Relaxed structures from a DFT study of interstitial H near the interface of amorphous HfO2 on amorphous InGaZnO4

They can include metastable forms and reference structures, such as a clean host or a free molecule. Learned potentials proposed many of the starting structures, and made any amorphous part.

A periodic cell (Ga20HHf40In20O160Zn20, net moment 1 μB), relaxed in HSE06:
261
Lattice="11 0 0 0 11 0 0 0 26.3517" pbc="T T T"
O 7.87 1.031 0.037
O 6.047 8.393 0.103
In 1.717 9.33 0.243
O 5.176 0.08 0.444
O 4.36 5.732 0.624
Ga 0.916 4.358 0.713
O 3.417 8.27 0.675
In 9.518 2.178 0.865
O 10.394 5.636 0.906
Zn 5.261 2.032 0.996
H 5.253 5.579 0.959
O 0.168 8.014 1.095
O 7.659 9.766 1.507
Zn 7 7.596 1.649
O 7.131 5.437 1.671
In 4.807 9.585 1.806
O 0.738 10.334 1.816
In 1.883 1.059 1.933
In 9.711 9.598 1.863
O 0.822 2.892 2.001
O 1.857 5.434 1.952
Zn 7.285 0.591 2.063
O 3.67 2.141 2.184
O 6.652 2.422 2.337
Ga 8.967 5.524 2.263
O 8.796 7.455 2.324
Ga 0.578 6.764 2.408
In 3.547 6.698 2.481
O 9.273 0.866 2.618
O 9.234 3.674 2.609
O 5.354 7.792 2.801
O 3.176 10.435 2.822
Zn 2.955 3.772 2.884
Zn 6.222 4.18 3.001
O 1.865 7.854 3.138
O 4.503 4.882 3.449
O 5.85 10.852 3.369
O 10.447 5.929 3.637
Ga 1.558 9.649 3.587
Zn 4.225 0.921 3.712
In 0.11 3.867 3.797
Zn 8.179 2.458 3.853
O 10.338 9.324 3.91
O 1.21 0.623 4.09
O 7.679 6.011 4.517
In 9.152 7.619 4.532
In 10.188 0.395 4.611
O 2.003 4.058 4.563
In 5.832 7.245 4.78
Ga 6.841 10.41 4.829
O 3.68 6.851 4.863
O 6.765 3.321 4.991
O 7.333 8.692 4.958
O 8.166 0.71 5.215
O 10.199 2.651 5.183
O 3.732 1.7 5.39
O 2.062 9.448 5.422
In 3.665 4.828 5.54
Ga 7.268 4.843 5.888
In 2.02 0.62 6.098
Zn 5.416 2.183 6.069
Ga 3 8.023 6.082
O 5.973 0.093 6.312
O 5.646 5.664 6.286
O 9.927 7.511 6.477
O 10.961 10.745 6.497
O 4.762 8.466 6.667
Zn 0.399 8.796 6.787
Ga 10.633 3.05 6.943
Ga 7.735 0.98 7.087
O 1.844 7.416 7.349
O 0.075 4.763 7.421
O 8.328 4.899 7.396
Ga 4.877 10.137 7.449
O 0.997 1.921 7.602
O 3.318 4.519 7.564
Ga 9.766 6.09 7.589
O 6.471 2.254 7.69
Zn 5.535 6.974 7.746
O 3.136 10.691 7.698
O 9.193 2.169 7.766
Zn 1.756 5.601 8.069
O 8.452 10.591 8.059
In 10.386 0.382 8.44
O 7.175 7.29 8.7
O 0.595 9.515 8.838
In 7.793 3.462 8.925
O 5.741 10.395 9.023
Zn 2.022 2.252 9.169
Ga 4.201 4.527 9.266
O 4.504 6.436 9.276
O 10.244 6.65 9.34
In 7.556 9.2 9.271
Ga 2.375 9.986 9.254
Zn 5.495 1.374 9.441
O 3.93 2.672 9.553
O 6.096 4.48 10.017
O 3.623 8.892 10.023
O 2.401 5.38 10.117
Ga 10.894 8.31 10.07
O 2.15 0.455 10.282
O 7.164 1.957 10.279
O 10.077 0.896 10.407
O 8.992 3.951 10.623
In 6.326 6.595 10.552
Ga 3.15 7.122 10.555
O 9.272 9.004 10.607
Ga 9.618 5.673 10.792
O 1.35 2.733 10.961
O 1.382 7.875 11.081
O 6.479 8.77 11.098
Ga 4.905 9.824 11.112
O 5.039 0.648 11.299
In 8.295 0.654 11.36
Zn 0.637 0.6 11.55
In 3.386 1.825 11.569
Ga 1.702 4.391 11.634
O 8.169 6.418 11.628
Zn 6.775 3.354 11.695
O 10.992 5.187 11.915
O 4.545 6.723 11.89
O 3.485 3.897 12.161
In 9.85 3.221 12.47
In 8.574 8.431 12.539
O 0.315 9.947 12.583
O 4.232 9.401 12.796
O 7.923 2.153 12.897
Ga 4.463 5.203 12.889
Ga 1.044 8.308 12.959
O 8.121 10.499 13.03
O 10.776 1.558 13.209
O 6.187 4.513 13.172
O 2.657 1.017 13.333
O 10.384 7.47 13.363
O 2.004 6.687 13.461
Zn 5.519 8.232 13.484
O 1.173 3.909 13.605
Zn 7.762 5.791 13.719
O 7.229 7.627 13.847
Zn 10.252 10.714 13.934
O 9.388 4.59 14.002
Hf 0.225 5.712 14.126
Zn 3.26 10.311 14.143
Hf 1.431 2.11 14.457
Hf 7.437 0.961 14.632
O 4.258 5.496 14.721
O 1.847 8.836 14.759
O 5.67 2.247 15.086
Hf 2.99 7.118 15.268
O 4.72 8.183 15.331
Hf 5.681 4.227 15.394
O 8.972 10.877 15.404
O 0.676 0.301 15.528
O 8.454 2.347 15.723
O 7.351 5.191 15.696
O 6.097 10.815 15.723
O 2.883 2.595 15.85
O 1.654 5.646 15.836
O 0.115 2.778 15.948
O 10.213 5.995 15.922
O 3.357 10.714 16.058
Hf 9.195 4.257 16.2
Hf 4.527 1.242 16.514
Hf 10.019 1.14 16.576
Hf 1.32 9.714 16.703
Hf 5.848 9.019 16.766
O 7.522 8.023 16.948
O 2.413 7.832 17.146
O 10.818 8.238 17.145
O 5.399 4.277 17.338
Hf 0.611 6.387 17.448
Hf 1.768 3.328 17.473
O 10.891 4.32 17.664
O 10.481 10.58 17.829
O 5.105 7.392 17.918
O 5.856 1.449 18.034
O 8.322 4.601 17.978
Hf 6.764 6.094 18.142
Hf 9.056 8.73 18.143
O 9.348 1.962 18.306
O 3.482 2.259 18.255
O 2.268 10.229 18.35
O 5.11 9.901 18.514
O 2.111 5.123 18.56
O 7.97 10.376 18.568
O 1.047 1.946 18.651
Hf 3.55 8.478 19
Hf 5.229 3.196 19.127
O 8.139 7.16 19.207
Hf 9.834 3.763 19.311
O 10.604 6.103 19.341
Hf 9.674 0.399 19.638
Hf 6.319 0.227 19.729
Hf 2.563 0.816 19.657
O 5.863 5.274 19.705
O 1.682 7.742 19.701
O 9.992 8.903 19.986
O 6.845 2.486 20.156
O 4.564 1.245 20.362
Hf 1.389 5.738 20.378
O 0.522 0.144 20.612
O 8.661 4.762 20.574
O 2.995 9.897 20.615
O 0.439 4.001 20.728
O 4.277 7.58 20.659
O 9.712 2.173 20.756
O 4.176 3.811 20.761
O 8.109 0.149 20.917
Hf 9.272 6.683 20.922
Hf 0.813 9.093 21.039
O 2.283 1.97 21.361
O 5.989 9.904 21.437
Hf 4.684 5.701 21.552
Hf 7.511 3.535 21.723
O 0.183 7.002 21.77
Hf 0.398 2.193 21.854
O 7.9 7.803 21.874
O 2.564 5.909 21.995
Hf 4.192 9.209 22.233
Hf 4.136 2.289 22.272
O 6.503 5.198 22.304
Hf 7.905 9.764 22.386
O 2.096 8.652 22.608
O 10.069 9.54 22.572
O 4.021 0.209 22.834
O 6.157 2.4 22.862
O 8.953 5.657 22.895
O 5.087 7.365 23.106
O 8.693 2.9 23.232
O 4.154 4.257 23.159
O 0.629 0.806 23.453
O 0.406 3.37 23.506
Hf 1.561 6.933 23.459
Hf 7.226 6.72 23.559
O 8.51 0.108 23.991
O 7.239 8.75 24.106
O 3.295 2.137 24.281
Hf 9.74 4.381 24.301
Hf 10.4 10.412 24.364
O 6.119 0.289 24.547
O 3.972 9.264 24.493
Hf 7.307 1.966 24.56
O 0.097 6.019 24.592
O 2.984 6.298 24.765
Hf 4.125 0.248 24.86
O 0.622 8.627 24.886
Hf 1.212 2.058 25.011
O 5.836 5.812 24.962
Hf 4.04 4.281 25.083
O 8.454 6.338 25.291
Hf 4.56 7.47 25.311
O 8.312 3.542 25.599
O 5.586 3.045 25.696
Hf 7.271 10.015 25.774
O 10.768 0.833 25.892
O 10.784 3.364 25.933
Hf 10.147 7.281 25.852
O 9.293 9.243 25.856
O 2.295 3.698 25.983
O 2.368 0.392 26.08
Zn 7.101 4.906 26.165

A periodic cell (Ga40HHf80In40O320Zn40, charge +1), relaxed in HSE06:
521
Lattice="11 11 0 -11 11 0 0 0 26.3517" pbc="T T T"
O -3.119 12.059 0.048
O -4.937 8.409 0.113
O 6.026 8.417 0.115
O 7.859 12.042 0.06
In -9.275 9.322 0.233
In 1.703 9.345 0.252
O 4.371 16.734 0.429
O -5.814 11.091 0.463
O 5.167 11.104 0.47
O 4.356 5.742 0.644
Ga 0.924 4.364 0.722
O -7.562 8.29 0.657
O 3.399 8.276 0.697
Ga 0.871 15.349 0.715
In -1.499 2.188 0.859
O -0.575 5.647 0.921
In -1.458 13.156 0.879
O -0.633 16.617 0.88
H 5.255 5.597 0.963
Zn -5.743 13.041 0.989
Zn 5.231 13.041 1.012
O 0.166 8.023 1.112
O 0.185 18.986 1.116
O -3.333 9.793 1.514
O 7.654 9.767 1.522
Zn -4.024 7.491 1.603
Zn 6.994 7.606 1.636
O -3.808 5.419 1.696
O -3.88 16.444 1.667
In -6.159 9.574 1.81
In 4.802 9.59 1.804
O -10.239 10.313 1.834
In -1.305 9.559 1.872
O 0.72 10.336 1.851
In -9.1 12.052 1.909
In 1.872 12.063 1.923
In -1.282 20.596 1.854
O 0.867 2.904 2.02
O 1.863 5.44 1.976
O 0.756 13.865 1.995
O 1.839 16.388 1.968
Zn -3.726 11.602 2.062
Zn 7.272 11.597 2.058
Ga -2.003 5.509 2.241
O -7.325 13.152 2.191
O 3.644 13.156 2.208
Ga -2.027 16.536 2.233
In 3.636 17.615 2.193
O -2.218 7.456 2.331
O -2.218 18.45 2.324
Ga 0.573 6.766 2.419
O -4.377 13.424 2.368
O 6.628 13.431 2.362
In 3.537 6.716 2.471
Ga 0.646 17.784 2.457
O -1.743 3.654 2.613
O 9.269 11.866 2.623
O -1.783 14.705 2.631
O -1.752 11.917 2.665
O -5.649 7.759 2.778
O 5.348 7.795 2.805
O 3.172 10.443 2.831
O -7.79 10.453 2.817
Zn 2.944 3.777 2.882
Zn 2.944 14.791 2.9
Zn 6.189 15.219 2.932
Zn -4.788 15.195 2.979
O 1.985 18.842 3.097
O 1.851 7.857 3.166
O -5.14 10.849 3.39
O 5.845 10.859 3.378
O 4.501 4.883 3.479
O 4.493 15.904 3.462
O -0.563 5.918 3.642
Ga -9.364 9.628 3.565
Ga 1.559 9.659 3.587
O -0.529 16.95 3.637
Zn -6.754 11.94 3.701
Zn 4.218 11.927 3.715
In 0.116 3.86 3.796
Zn -2.836 13.458 3.84
Zn 8.158 13.465 3.837
In 0.093 14.874 3.79
O -0.709 9.327 3.932
O -0.683 20.31 3.907
O -9.775 11.616 4.09
O 1.203 11.631 4.107
O -3.35 6.003 4.541
In -1.894 7.612 4.527
O -3.331 17.012 4.535
In -1.859 18.616 4.519
O 2.003 4.059 4.579
In -0.823 11.4 4.61
In 10.199 11.384 4.585
O 1.985 15.027 4.582
In -5.217 7.199 4.748
In 5.828 7.238 4.771
Ga -4.166 10.387 4.85
Ga 6.847 10.407 4.824
O 3.681 6.87 4.865
O 3.675 17.855 4.944
O -3.722 8.658 4.985
O 7.32 8.686 4.967
O -4.231 14.309 5.017
O 6.773 14.294 5.021
O -0.785 2.645 5.185
O -2.837 11.683 5.243
O 8.178 11.696 5.217
O -0.806 13.663 5.19
O -8.938 9.443 5.421
O 2.052 9.459 5.427
O -7.257 12.704 5.392
O 3.74 12.699 5.403
In 3.65 4.854 5.535
In 3.618 15.861 5.546
Ga -3.751 4.829 5.899
Ga -3.744 15.841 5.895
Ga -8.002 8.036 6.128
Ga 2.993 8.036 6.081
In -8.979 11.617 6.084
In 2.014 11.628 6.097
Zn -5.569 13.161 6.066
Zn 5.434 13.168 6.059
O -5.375 5.626 6.306
O 5.634 5.663 6.288
O -5.03 11.092 6.33
O 5.979 11.092 6.308
O -1.087 7.504 6.465
O -0.048 10.75 6.5
O -1.086 18.508 6.469
O -0.043 21.747 6.488
O -6.252 8.482 6.72
O 4.751 8.475 6.671
Zn 0.382 8.795 6.767
Zn 0.382 19.799 6.771
Ga -0.364 3.047 6.939
Ga -0.371 14.054 6.943
Ga -3.268 11.976 7.097
Ga 7.739 11.977 7.08
O 1.83 7.413 7.332
O 0.068 4.761 7.423
O -2.677 4.894 7.399
Ga 4.874 10.147 7.444
O 0.062 15.766 7.431
O -2.682 15.903 7.4
O 1.815 18.434 7.377
O 3.314 4.527 7.549
Ga -6.131 10.15 7.474
O 1 1.919 7.594
Ga -1.242 6.088 7.582
O 0.996 12.927 7.595
O 3.285 15.518 7.562
Ga -1.244 17.095 7.588
Zn -5.463 6.971 7.733
Zn 5.527 6.983 7.74
O -7.874 10.709 7.7
O 3.133 10.701 7.693
O 6.475 13.246 7.695
O -4.527 13.257 7.697
O -1.806 2.168 7.761
O -1.808 13.17 7.769
Zn 1.747 5.604 8.068
O -2.554 10.594 8.079
O 8.45 10.591 8.06
Zn 1.737 16.616 8.091
In -0.614 11.38 8.436
In 10.386 11.38 8.428
O -3.831 7.292 8.697
O 7.164 7.299 8.693
O 0.592 9.516 8.826
O 0.583 20.53 8.834
In -3.206 3.455 8.927
In -3.206 14.462 8.928
O -5.26 10.417 9.039
O 5.74 10.406 9.012
Zn 2.021 2.252 9.162
Ga 2.369 9.996 9.249
Zn 2.022 13.267 9.159
Ga 4.197 4.537 9.257
O 4.495 6.441 9.263
O -0.764 6.658 9.328
In -3.455 9.198 9.272
In 7.544 9.207 9.266
Ga -8.637 9.994 9.255
Ga 4.195 15.536 9.254
O 4.497 17.435 9.264
O -0.769 17.664 9.334
Zn 5.496 12.381 9.443
Zn -5.508 12.393 9.454
O -7.074 13.688 9.543
O 3.93 13.686 9.542
O -7.38 8.903 10.012
O 3.617 8.902 10.015
O -4.904 15.489 9.996
O 6.1 15.483 9.996
O 2.388 5.391 10.096
Ga -0.113 8.317 10.062
O 2.386 16.397 10.108
Ga -0.117 19.325 10.065
O -8.858 11.466 10.277
O 2.137 11.47 10.265
O -3.833 12.963 10.284
O 7.166 12.956 10.284
O -0.915 11.9 10.394
O 10.084 11.9 10.389
In -4.685 6.6 10.55
Ga 3.141 7.131 10.546
Ga 3.144 18.134 10.547
O -2.009 3.959 10.615
In 6.314 6.607 10.55
O -1.734 9.011 10.594
O -2.014 14.964 10.618
O -1.741 20.017 10.594
Ga -1.392 5.684 10.784
Ga -1.394 16.688 10.79
O 1.349 2.75 10.945
O 1.351 13.753 10.944
O 1.376 7.886 11.068
O -4.531 8.778 11.086
O 6.467 8.781 11.082
Ga -6.1 9.839 11.108
Ga 4.894 9.83 11.116
O 1.375 18.895 11.068
O -5.981 11.667 11.298
O 5.014 11.656 11.283
In -2.679 11.687 11.372
In 8.326 11.686 11.376
Ga 1.691 4.407 11.624
O -2.839 6.433 11.612
Zn -10.364 11.61 11.553
Zn 0.64 11.614 11.553
In -7.629 12.847 11.57
In 3.373 12.846 11.563
Ga 1.692 15.407 11.632
O -2.842 17.438 11.614
Zn -4.221 14.373 11.696
Zn 6.778 14.369 11.694
O -0.014 5.205 11.901
O -6.466 6.731 11.871
O 4.531 6.731 11.868
O -0.018 16.203 11.905
O 3.473 3.92 12.149
O 3.476 14.916 12.15
In -1.143 3.249 12.481
In -2.426 8.448 12.534
In -1.145 14.249 12.482
In -2.424 19.452 12.536
O 0.294 9.953 12.566
O 0.282 20.95 12.567
O -6.77 9.416 12.792
O 4.231 9.415 12.801
Ga 4.451 5.225 12.888
O -3.071 13.178 12.894
O 7.929 13.179 12.896
Ga 4.453 16.221 12.888
Ga 1.04 8.322 12.955
O -2.913 10.512 13.007
O 8.085 10.513 13.013
Ga 1.037 19.322 12.954
O -0.23 1.568 13.189
O -0.228 12.569 13.189
O -4.825 15.535 13.155
O 6.176 15.532 13.153
O -0.623 7.485 13.35
O -8.366 12.026 13.321
O 2.637 12.028 13.317
O -0.625 18.483 13.35
O 1.996 17.701 13.448
O 1.999 6.704 13.45
Zn -5.477 8.269 13.502
Zn 5.528 8.279 13.516
O 1.151 3.918 13.593
O 1.154 14.92 13.593
Zn -3.253 5.804 13.72
Zn -3.252 16.807 13.723
O -3.773 7.642 13.834
O 7.23 7.646 13.838
Zn -0.724 10.727 13.947
O -1.618 4.616 13.994
Zn 10.274 10.727 13.953
O -1.621 15.615 13.997
Hf 0.22 5.731 14.127
Zn -7.744 10.327 14.143
Zn 3.253 10.332 14.148
Hf 0.218 16.73 14.129
Hf 1.423 2.124 14.464
Hf 1.427 13.125 14.464
Hf -3.576 11.975 14.628
Hf 7.426 11.977 14.633
O 4.253 5.522 14.714
O 1.84 8.857 14.747
O 4.251 16.519 14.714
O 1.838 19.856 14.742
O -5.343 13.265 15.081
O 5.659 13.264 15.084
Hf 2.983 7.145 15.266
O -6.287 8.207 15.333
O 4.715 8.21 15.343
Hf 2.981 18.142 15.263
O -2.034 10.894 15.382
O 8.966 10.894 15.391
Hf -5.335 15.244 15.399
Hf 5.665 15.244 15.403
O -10.337 11.316 15.518
O 0.667 11.318 15.514
O -3.658 5.198 15.677
O -4.91 10.833 15.721
O 6.093 10.834 15.726
O -2.562 13.362 15.718
O 8.442 13.361 15.724
O -3.66 16.201 15.682
O 1.646 5.672 15.825
O -8.127 13.616 15.844
O 2.874 13.617 15.847
O 1.641 16.672 15.824
O 0.1 2.79 15.942
O -0.796 6.012 15.915
O 0.1 13.792 15.938
O -0.8 17.012 15.917
O -7.656 10.738 16.053
O 3.346 10.743 16.057
Hf -1.817 4.275 16.198
Hf -1.817 15.273 16.201
Hf -6.479 12.258 16.518
Hf 4.524 12.264 16.526
Hf -0.996 1.157 16.58
Hf -0.996 12.158 16.57
Hf -9.689 9.732 16.71
Hf 1.311 9.736 16.713
Hf -5.156 9.035 16.777
Hf 5.844 9.042 16.786
O -3.483 8.042 16.942
O 7.515 8.04 16.951
O 2.404 7.856 17.141
O -0.189 8.255 17.141
O 2.403 18.856 17.137
O -0.192 19.257 17.142
O -5.613 15.293 17.338
O 5.39 15.287 17.34
Hf 0.601 6.405 17.445
Hf 0.598 17.406 17.445
Hf 1.761 3.345 17.477
Hf 1.76 14.344 17.48
O -0.118 4.337 17.657
O -0.12 15.335 17.658
O -0.519 10.6 17.814
O 10.475 10.599 17.824
O -5.901 7.411 17.921
O 5.098 7.413 17.925
O -2.688 4.619 17.968
O -5.152 12.465 18.037
O 5.849 12.47 18.043
O -2.69 15.623 17.973
Hf -1.953 8.745 18.142
Hf -1.952 19.752 18.148
Hf -4.251 6.107 18.163
Hf -4.245 17.116 18.154
O -1.662 1.976 18.311
O -8.743 10.253 18.35
O -1.661 12.977 18.297
O -7.527 13.275 18.253
O 3.474 13.28 18.259
O 2.26 10.251 18.355
O -5.897 9.919 18.518
O 5.099 9.924 18.522
O 2.103 5.142 18.554
O -3.037 10.393 18.559
O 7.96 10.397 18.568
O 2.099 16.142 18.552
O 1.036 1.97 18.654
O 1.039 12.969 18.659
Hf -7.455 8.496 19.012
Hf 3.543 8.499 19.01
Hf -5.78 14.208 19.133
O -2.866 7.178 19.208
Hf 5.217 14.213 19.151
O -2.874 18.185 19.217
Hf -1.171 3.774 19.309
O -0.402 6.124 19.335
Hf -1.173 14.774 19.309
O -0.413 17.124 19.331
Hf -1.326 11.407 19.636
Hf 9.669 11.412 19.648
O -5.158 5.287 19.707
O 1.676 7.762 19.701
Hf -4.686 11.242 19.736
Hf 6.311 11.253 19.745
Hf -8.448 11.834 19.669
Hf 2.563 11.837 19.673
O -5.147 16.289 19.709
O 1.669 18.764 19.691
O -1.006 8.947 19.974
O -1.019 19.949 19.984
O -4.164 13.501 20.163
O 6.835 13.5 20.172
Hf 1.383 5.759 20.376
O -6.446 12.262 20.365
O 4.556 12.269 20.37
Hf 1.376 16.758 20.373
O -2.355 4.77 20.555
O -8.011 9.916 20.614
O 2.993 9.916 20.62
O -10.481 11.166 20.613
O 0.522 11.165 20.617
O -2.351 15.773 20.57
O 0.429 4.024 20.726
O -6.739 7.596 20.665
O 4.271 7.595 20.664
O -1.289 13.183 20.743
O 0.425 15.021 20.726
O -1.299 2.193 20.769
O -6.83 14.824 20.766
O 4.172 14.827 20.793
Hf -1.733 6.682 20.921
O -2.893 11.159 20.913
O 8.104 11.167 20.925
Hf -1.744 17.691 20.923
Hf 0.802 9.113 21.045
Hf 0.807 20.117 21.032
O -5.016 9.921 21.443
O 5.987 9.92 21.444
O -8.728 12.99 21.374
O 2.279 12.989 21.375
Hf 4.676 5.713 21.554
Hf 4.67 16.718 21.596
Hf -3.482 3.547 21.738
Hf -3.499 14.551 21.728
O 0.179 7.017 21.766
O 0.162 18.025 21.752
Hf 0.386 2.23 21.871
O -3.088 7.822 21.862
Hf 0.39 13.208 21.852
O -3.1 18.82 21.887
O 2.559 5.919 21.994
O 2.543 16.928 21.985
Hf -6.814 9.214 22.248
Hf 4.185 9.23 22.24
O -4.487 5.211 22.29
Hf -6.873 13.299 22.282
Hf 4.124 13.332 22.313
O -4.508 16.216 22.309
Hf -3.103 9.772 22.384
Hf 7.901 9.782 22.396
O 2.092 8.665 22.609
O -0.927 9.549 22.571
O 2.079 19.683 22.605
O -0.941 20.562 22.583
O -6.979 11.223 22.841
O 4.028 11.221 22.842
O -2.036 5.651 22.872
O -4.846 13.418 22.873
O 6.153 13.42 22.882
O -2.065 16.66 22.9
O -5.909 7.382 23.092
O 5.078 7.387 23.116
O 4.145 4.268 23.163
O -2.298 13.896 23.214
O 4.149 15.285 23.212
O -2.319 2.923 23.273
Hf 1.533 17.962 23.447
O 0.617 0.823 23.463
O 0.387 3.389 23.528
Hf 1.56 6.941 23.455
O 0.611 11.814 23.454
O 0.407 14.38 23.508
Hf -3.747 6.723 23.56
Hf -3.784 17.738 23.566
O -2.49 11.121 23.998
O 8.5 11.119 24.017
O -3.744 8.759 24.11
O 7.232 8.771 24.119
O -7.713 13.147 24.294
O 3.258 13.115 24.294
Hf -1.264 15.384 24.291
Hf -1.307 4.425 24.352
Hf -0.605 10.416 24.364
Hf 10.396 10.429 24.373
O -7.025 9.269 24.499
O 3.95 9.276 24.509
O 0.11 6.026 24.598
O -4.88 11.302 24.563
O 6.109 11.312 24.574
Hf -3.683 12.973 24.555
Hf 7.293 12.996 24.581
O 0.077 17.031 24.589
O 2.958 17.345 24.695
O 2.978 6.308 24.773
O -5.097 5.846 24.895
O 0.626 8.639 24.892
Hf -6.875 11.241 24.866
Hf 4.115 11.258 24.866
O 0.608 19.64 24.896
Hf 1.199 2.082 25.01
O 5.819 5.829 24.968
Hf 1.206 13.057 25.005
Hf 4.035 4.29 25.085
Hf 3.997 15.367 25.175
O -2.491 6.322 25.267
Hf -6.413 7.427 25.316
Hf 4.547 7.483 25.31
O -2.57 17.383 25.302
O -2.737 3.575 25.646
O -2.707 14.57 25.568
O -5.418 14.071 25.713
O 5.565 14.08 25.736
Hf -0.841 7.291 25.847
Hf -3.724 10.022 25.781
Hf 7.271 10.03 25.781
O -0.231 0.848 25.913
O -1.705 9.246 25.864
O -0.215 11.813 25.911
O -0.244 14.345 25.925
Hf -0.858 18.279 25.864
O -1.701 20.261 25.891
O -0.231 3.378 25.956
O 2.29 3.711 25.991
O 2.259 14.694 26.004
O -8.631 11.394 26.097
O 2.369 11.391 26.117
Zn -4.136 4.817 26.244
Zn -3.917 15.912 26.156
